Relaxed structures from a DFT study of these cases:
- H2 adsorbed on hydroxylated monoclinic ZrO2(-111), with 4.5 bridging OH per nm², carrying the product of O-H* + Ru(EtCp)2 → O-Ru(EtCp)* + EtCpH
- the reaction Ru(EtCp)* + H2 → RuH(EtCp)* + H* (with that H on an atom that held the fragment) on hydroxylated monoclinic ZrO2(-111), with 4.5 bridging OH per nm², carrying the product of O-H* + Ru(EtCp)2 → O-Ru(EtCp)* + EtCpH
- the reaction Ru(EtCp)* + H2 → RuH* + EtCpH on hydroxylated monoclinic ZrO2(-111), with 4.5 bridging OH per nm², carrying the product of O-H* + Ru(EtCp)2 → O-Ru(EtCp)* + EtCpH

They can include metastable forms and reference structures, such as a clean host or a free molecule. Learned potentials proposed many of the starting structures, and made any amorphous part.

A slab (C7H20O78RuZr36), relaxed in r2SCAN+rVV10 with the first 45 atoms held:
142
Lattice="11.9703 0 0 -4.9808 11.1149 0 0 0 30" pbc="T T F"
H 0.136 2.003 6.001
H 6.455 5.707 6.001
H 0.808 9.414 6
H 7.439 2.71 6.131
H 1.79 6.416 6.131
H -3.862 10.115 6.135
O -0.314 2.757 6.399
O 6.005 6.461 6.4
O 0.357 10.167 6.4
O 7.946 3.331 6.665
O 2.297 7.037 6.664
O -3.355 10.739 6.665
O 10.665 0.424 7.316
O 5.014 4.129 7.315
O -0.636 7.834 7.316
O 4.15 0.677 7.63
O 8.146 0.699 7.563
Zr 9.684 2.355 7.648
O -1.501 4.382 7.631
O 2.496 4.404 7.561
Zr 4.033 6.059 7.648
O -3.154 8.109 7.562
O 4.819 8.087 7.63
Zr -1.617 9.764 7.648
Zr 3.741 2.632 8.046
Zr -1.91 6.337 8.046
Zr 4.411 10.042 8.046
Zr 6.226 0.108 8.101
Zr 0.575 3.813 8.1
Zr 6.894 7.518 8.101
O 1.75 2.014 8.175
O 8.07 5.719 8.178
O 2.42 9.424 8.178
Zr 0.501 0.4 8.405
Zr 6.821 4.106 8.405
Zr 1.17 7.811 8.405
O 5.89 2.14 8.743
O 0.24 5.845 8.743
O 6.559 9.55 8.743
O -0.659 2.231 9.026
O 5.661 5.936 9.027
O 0.01 9.641 9.027
O 8.57 3.07 9.241
O 2.919 6.775 9.241
O -2.731 10.48 9.24
O 3.799 3.027 9.98
O -1.853 6.722 9.991
O 4.477 10.437 9.989
O 6.682 0.193 10.311
O 1.034 3.903 10.311
O 7.358 7.608 10.321
O 0.238 0.309 10.54
O 6.561 4.023 10.546
O 0.916 7.731 10.547
Zr 5.552 2.031 10.842
Zr -0.09 5.742 10.842
Zr 6.229 9.44 10.859
O 4.24 0.456 10.997
O -1.406 4.174 11.006
O 4.913 7.881 10.987
Zr -0.28 2.332 11.129
Zr 6.049 6.044 11.181
Zr 0.385 9.75 11.169
Zr 8.613 3.581 11.277
Zr 2.979 7.274 11.263
Zr -2.68 10.954 11.257
O 9.752 1.738 11.444
O 4.102 5.435 11.443
O -1.56 9.13 11.43
Zr 8.431 0.166 11.57
Zr 2.778 3.864 11.578
Zr -2.887 7.554 11.603
O 1.771 1.867 11.867
O 8.099 5.587 11.902
O 2.455 9.305 11.883
O 7.301 1.988 12.082
O 1.659 5.708 12.103
O -4.003 9.401 12.125
O 4.485 2.832 12.428
O -1.105 6.584 12.448
O 5.213 10.312 12.467
O -0.199 2.865 13.153
O 6.123 6.649 13.171
O 0.456 10.263 13.193
O 8.999 3.648 13.423
O 3.362 7.408 13.392
O -2.319 11.068 13.396
O 8.129 0.099 13.691
O 2.434 3.749 13.686
O -3.194 7.46 13.719
Zr 1.559 1.773 14.007
O 6.514 3.891 13.994
Zr 2.218 9.205 14.024
Zr 7.819 5.513 14.124
O 0.946 7.618 14.248
O 0.238 0.227 14.266
Zr 7.699 2.114 14.27
Zr 2.143 5.827 14.288
Zr -3.554 9.499 14.343
Zr 4.574 3.279 14.373
Zr -1.043 6.981 14.383
Zr 5.244 10.741 14.41
Zr -1.253 3.585 14.67
O 4.156 5.249 14.733
O 5.816 1.496 14.831
O 0.231 5.211 14.84
Zr 5.047 7.261 14.792
O -1.457 8.94 14.805
Zr -0.681 10.947 14.776
O 6.495 8.96 14.86
O 9.73 1.651 15.029
O 3.313 1.752 15.122
O -2.264 5.438 15.103
O 4.002 9.231 15.132
O 0.42 2.595 15.741
O 6.642 6.159 15.686
O 1.072 9.995 15.766
O 7.931 3.407 16.042
O 2.988 6.885 16.02
O -2.679 10.556 16.032
H 0.936 3.267 16.199
H 1.586 10.647 16.254
H 1.841 0.193 16.42
H 2.529 7.64 16.404
H 8.456 3.027 16.754
Ru 6.282 4.501 16.928
H 3.984 2.764 17.218
H 3.64 5.46 17.471
C 4.638 3.451 17.744
C 4.429 4.868 17.912
H 5.197 7.455 18.345
C 5.824 3.076 18.448
H 6.241 2.082 18.507
C 5.522 5.39 18.664
C 6.391 4.272 18.99
H 6.789 7.064 18.973
C 5.727 6.814 19.057
H 7.316 4.341 19.547
C 5.231 7.094 20.477
H 4.167 6.868 20.568
H 5.383 8.141 20.743
H 5.765 6.479 21.204

A slab (H12O78RuZr36), relaxed in r2SCAN+rVV10 with the first 45 atoms held:
127
Lattice="11.9703 0 0 -4.9808 11.1149 0 0 0 30" pbc="T T F"
H 0.136 2.003 6.001
H 6.455 5.707 6.001
H 0.808 9.414 6
H 7.439 2.71 6.131
H 1.79 6.416 6.131
H -3.862 10.115 6.135
O -0.314 2.757 6.399
O 6.005 6.461 6.4
O 0.357 10.167 6.4
O 7.946 3.331 6.665
O 2.297 7.037 6.664
O -3.355 10.739 6.665
O 10.665 0.424 7.316
O 5.014 4.129 7.315
O -0.636 7.834 7.316
O 4.15 0.677 7.63
O 8.146 0.699 7.563
Zr 9.684 2.355 7.648
O -1.501 4.382 7.631
O 2.496 4.404 7.561
Zr 4.033 6.059 7.648
O -3.154 8.109 7.562
O 4.819 8.087 7.63
Zr -1.617 9.764 7.648
Zr 3.741 2.632 8.046
Zr -1.91 6.337 8.046
Zr 4.411 10.042 8.046
Zr 6.226 0.108 8.101
Zr 0.575 3.813 8.1
Zr 6.894 7.518 8.101
O 1.75 2.014 8.175
O 8.07 5.719 8.178
O 2.42 9.424 8.178
Zr 0.501 0.4 8.405
Zr 6.821 4.106 8.405
Zr 1.17 7.811 8.405
O 5.89 2.14 8.743
O 0.24 5.845 8.743
O 6.559 9.55 8.743
O -0.659 2.231 9.026
O 5.661 5.936 9.027
O 0.01 9.641 9.027
O 8.57 3.07 9.241
O 2.919 6.775 9.241
O -2.731 10.48 9.24
O 3.786 3.014 9.972
O -1.853 6.71 9.993
O 4.473 10.435 9.993
O 6.683 0.18 10.314
O 1.025 3.901 10.304
O 7.358 7.606 10.323
O 0.236 0.308 10.538
O 6.565 4.024 10.547
O 0.922 7.728 10.55
Zr 5.559 2.027 10.839
Zr -0.088 5.739 10.846
Zr 6.224 9.443 10.863
O 4.25 0.459 11.044
O -1.405 4.171 11.048
O 4.918 7.882 11.008
Zr -0.279 2.328 11.124
Zr 6.05 6.043 11.176
Zr 0.393 9.74 11.175
Zr 8.608 3.558 11.293
Zr 2.979 7.266 11.271
Zr -2.681 10.954 11.254
O 9.752 1.732 11.443
O 4.093 5.443 11.414
O -1.57 9.132 11.398
Zr 8.428 0.165 11.581
Zr 2.772 3.876 11.562
Zr -2.877 7.564 11.591
O 1.768 1.866 11.869
O 8.112 5.571 11.898
O 2.474 9.292 11.905
O 7.295 1.986 12.079
O 1.656 5.702 12.115
O -4.007 9.403 12.122
O 4.514 2.929 12.378
O -1.08 6.616 12.447
O 5.214 10.321 12.478
O -0.214 2.829 13.16
O 6.106 6.576 13.18
O 0.424 10.114 13.197
O 3.361 7.356 13.417
O -2.339 11.058 13.398
O 8.939 3.612 13.488
O 8.125 0.085 13.707
O 2.434 3.726 13.673
O -3.197 7.464 13.702
Zr 1.523 1.749 14.015
Zr 2.205 9.187 14.046
Zr 7.853 5.572 14.095
O 6.513 3.866 14.187
O 0.22 0.204 14.29
Zr 4.484 3.185 14.338
Zr 2.182 5.792 14.345
Zr -3.564 9.484 14.348
Zr 7.663 2.04 14.363
Zr -1 6.974 14.388
O 0.99 7.583 14.388
Zr 5.228 10.725 14.428
O 5.659 1.407 14.461
Zr -1.247 3.568 14.671
O 0.26 5.174 14.825
O 4.197 5.152 14.827
Zr 5.042 7.236 14.829
O -1.466 8.908 14.805
O 6.479 8.932 14.84
Zr -0.702 10.925 14.771
O 9.713 1.665 15.073
O -2.222 5.445 15.081
O 3.996 9.214 15.14
O 3.246 1.737 15.172
O 0.399 2.571 15.744
O 6.639 6.194 15.728
O 1.085 10.087 15.757
O -2.685 10.517 16.033
O 3.102 6.833 16.059
H 0.931 3.202 16.24
H 8.324 4.01 16.203
Ru 6.79 4.214 16.15
H 1.561 10.781 16.234
H 1.853 0.16 16.432
O 7.132 2.055 16.488
H 2.665 7.598 16.45
H 7.922 2.023 17.039

A slab (C7H20O78RuZr36), relaxed in r2SCAN+rVV10 with the first 45 atoms held:
142
Lattice="11.9703 0 0 -4.9808 11.1149 0 0 0 30" pbc="T T F"
H 0.136 2.003 6.001
H 6.455 5.707 6.001
H 0.808 9.414 6
H 7.439 2.71 6.131
H 1.79 6.416 6.131
H -3.862 10.115 6.135
O -0.314 2.757 6.399
O 6.005 6.461 6.4
O 0.357 10.167 6.4
O 7.946 3.331 6.665
O 2.297 7.037 6.664
O -3.355 10.739 6.665
O 10.665 0.424 7.316
O 5.014 4.129 7.315
O -0.636 7.834 7.316
O 4.15 0.677 7.63
O 8.146 0.699 7.563
Zr 9.684 2.355 7.648
O -1.501 4.382 7.631
O 2.496 4.404 7.561
Zr 4.033 6.059 7.648
O -3.154 8.109 7.562
O 4.819 8.087 7.63
Zr -1.617 9.764 7.648
Zr 3.741 2.632 8.046
Zr -1.91 6.337 8.046
Zr 4.411 10.042 8.046
Zr 6.226 0.108 8.101
Zr 0.575 3.813 8.1
Zr 6.894 7.518 8.101
O 1.75 2.014 8.175
O 8.07 5.719 8.178
O 2.42 9.424 8.178
Zr 0.501 0.4 8.405
Zr 6.821 4.106 8.405
Zr 1.17 7.811 8.405
O 5.89 2.14 8.743
O 0.24 5.845 8.743
O 6.559 9.55 8.743
O -0.659 2.231 9.026
O 5.661 5.936 9.027
O 0.01 9.641 9.027
O 8.57 3.07 9.241
O 2.919 6.775 9.241
O -2.731 10.48 9.24
O 3.799 3.027 9.98
O -1.853 6.722 9.991
O 4.477 10.437 9.989
O 6.682 0.193 10.31
O 1.034 3.903 10.31
O 7.359 7.608 10.321
O 0.238 0.309 10.54
O 6.561 4.023 10.546
O 0.916 7.731 10.547
Zr 5.553 2.031 10.842
Zr -0.09 5.742 10.842
Zr 6.229 9.44 10.859
O 4.241 0.456 10.997
O -1.406 4.174 11.006
O 4.914 7.881 10.987
Zr -0.28 2.332 11.129
Zr 6.049 6.044 11.181
Zr 0.385 9.75 11.17
Zr 8.613 3.581 11.277
Zr 2.979 7.274 11.263
Zr -2.68 10.954 11.257
O 9.752 1.738 11.444
O 4.102 5.435 11.443
O -1.56 9.13 11.43
Zr 8.431 0.166 11.571
Zr 2.778 3.864 11.578
Zr -2.886 7.554 11.603
O 1.771 1.867 11.867
O 8.099 5.587 11.902
O 2.455 9.305 11.884
O 7.301 1.988 12.082
O 1.659 5.708 12.103
O -4.003 9.402 12.125
O 4.486 2.833 12.427
O -1.105 6.584 12.448
O 5.213 10.312 12.467
O -0.198 2.866 13.153
O 6.124 6.648 13.171
O 0.457 10.264 13.193
O 8.999 3.647 13.424
O 3.362 7.407 13.392
O -2.318 11.069 13.396
O 8.129 0.099 13.691
O 2.435 3.75 13.685
O -3.194 7.461 13.718
Zr 1.559 1.773 14.008
O 6.516 3.891 13.995
Zr 2.219 9.204 14.024
Zr 7.819 5.514 14.123
O 0.946 7.618 14.248
O 0.239 0.227 14.265
Zr 7.7 2.114 14.27
Zr 2.144 5.826 14.289
Zr -3.553 9.5 14.343
Zr 4.575 3.279 14.371
Zr -1.042 6.981 14.383
Zr 5.244 10.741 14.41
Zr -1.253 3.585 14.67
O 4.157 5.248 14.736
O 5.817 1.497 14.832
O 0.232 5.211 14.841
Zr 5.048 7.261 14.792
O -1.457 8.94 14.806
Zr -0.68 10.948 14.776
O 6.496 8.96 14.86
O 9.732 1.65 15.028
O 3.314 1.753 15.122
O -2.265 5.438 15.103
O 4.003 9.231 15.131
O 0.42 2.594 15.741
O 6.644 6.159 15.685
O 1.072 9.995 15.766
O 7.934 3.402 16.045
O 2.989 6.885 16.02
O -2.678 10.556 16.032
H 0.936 3.266 16.2
H 1.586 10.647 16.254
H 1.843 0.194 16.421
H 2.53 7.641 16.404
H 8.457 3.013 16.753
Ru 6.294 4.506 16.935
H 3.99 2.786 17.23
H 3.664 5.483 17.476
C 4.647 3.469 17.756
C 4.45 4.888 17.92
H 5.252 7.472 18.338
H 6.242 2.09 18.52
C 5.831 3.087 18.459
C 5.545 5.403 18.672
C 6.408 4.28 18.998
H 6.829 7.063 18.989
C 5.763 6.827 19.06
H 7.335 4.344 19.552
H 4.184 6.91 20.549
C 5.252 7.121 20.472
H 5.414 8.167 20.735
H 5.768 6.503 21.209
